Relaxed point defects in Y5AgZnBi (Fmmm)

Each is one defect in a periodic cell, named by the atoms that it adds and removes. Nearby atoms may have rearranged, and its site needn't be the most stable one. Unless it was free, the lattice is the bulk crystal's, which may come from another functional.

One Bi vacancy (Ag8Bi7Y40Zn8), relaxed in r2SCAN:
63
Lattice="0 11.6061 0 0 0 -13.0491 -11.4813 -17.4091 6.5246" pbc="T T T"
Y -1.821 -0.019 -11.17
Y -0.025 7.59 -11.188
Y -0.07 4.067 -11.143
Bi -2.928 -2.902 -9.787
Bi -2.936 2.902 -9.787
Y -5.769 -7.53 -8.371
Y -3.989 -0.03 -8.383
Y -0.07 1.736 -8.431
Y -1.821 5.823 -8.403
Y -0.025 9.82 -8.386
Y -5.795 -4.013 -8.332
Y -7.559 -0.054 -8.35
Y -2.869 2.9 -6.552
Y -8.611 -8.705 -6.533
Zn -4.152 -5.799 -6.511
Y -2.872 -2.903 -6.497
Zn -1.589 0.004 -6.539
Ag -5.741 1.567 -6.531
Ag 0 7.37 -6.518
Ag -11.46 -15.834 -6.41
Zn -9.891 -11.626 -6.425
Zn -7.331 -5.783 -6.425
Ag -5.762 -1.575 -6.41
Y -8.611 -2.902 -6.252
Y -5.716 -7.59 -4.663
Y -1.752 5.773 -4.666
Y -9.73 -5.877 -4.61
Y -5.671 -4.067 -4.618
Y -3.919 0.019 -4.646
Y -7.492 0.074 -4.61
Bi -8.611 -8.705 -3.262
Bi -2.804 -2.902 -3.262
Bi -2.813 2.902 -3.262
Y -9.73 -11.532 -1.914
Y -7.492 -5.877 -1.914
Y -3.919 -5.823 -1.879
Y -5.671 -1.736 -1.906
Y -1.752 0.03 -1.859
Y -5.716 1.787 -1.861
Y -8.611 -2.902 -0.272
Ag -11.46 -13.181 -0.114
Zn -9.891 -5.783 -0.099
Ag -5.762 -4.228 -0.114
Zn -7.331 -0.02 -0.099
Y -8.611 -8.705 0.008
Ag -5.741 -7.37 0.007
Y -2.872 -2.9 -0.028
Zn -4.152 -0.004 -0.014
Y -2.869 2.903 0.028
Zn -1.589 5.799 0.014
Ag 0 10.039 -0.007
Y -11.427 -15.619 1.807
Y -9.663 -11.66 1.825
Y -11.453 -7.53 1.847
Y -7.559 -5.749 1.825
Y -5.795 -1.79 1.807
Y -5.769 1.727 1.847
Y -3.989 -5.773 1.859
Bi -8.611 -8.705 3.262
Bi -8.611 -2.902 3.262
Y -11.427 -13.396 4.717
Y -11.453 -9.879 4.678
Y -9.663 -5.749 4.699
